Relaxed surfaces of TiZrN2 (R-3m)

Miller indices refer to the conventional cell with roughly a = 3.1 Å, c = 15.2 Å. A slab's termination, or an adsorbate's site, needn't be the most stable one. Unless it was free, the lattice is the bulk crystal's, which may come from another functional.

A (10-14) slab (14 N, 7 Ti and 7 Zr atoms), relaxed in PBEsol:
28
Lattice="3.1053 0 0 0 6.1969 0 0 0 28.2627" pbc="T T F"
N 0 3.162 7.476
N 0 6.121 7.534
Zr 1.553 1.529 7.609
Ti 1.553 4.658 7.722
N 1.553 4.723 9.702
Ti 0 0.004 9.76
N 1.553 1.471 9.753
Zr 0 3.092 9.765
N 0 0.086 11.893
Ti 1.553 1.557 11.934
Zr 1.553 4.655 11.931
N 0 3.03 12.003
Zr 0 0.014 14.131
N 1.553 1.635 14.078
Ti 0 3.112 14.131
N 1.553 4.59 14.185
Zr 1.553 1.569 16.332
N 0 3.195 16.259
Ti 1.553 4.667 16.328
N 0 6.139 16.37
Ti 0 0.024 18.503
Zr 0 3.133 18.498
N 1.553 4.753 18.51
N 1.553 1.501 18.561
Ti 1.553 1.566 20.541
N 0 0.103 20.729
Zr 1.553 4.695 20.654
N 0 3.062 20.786
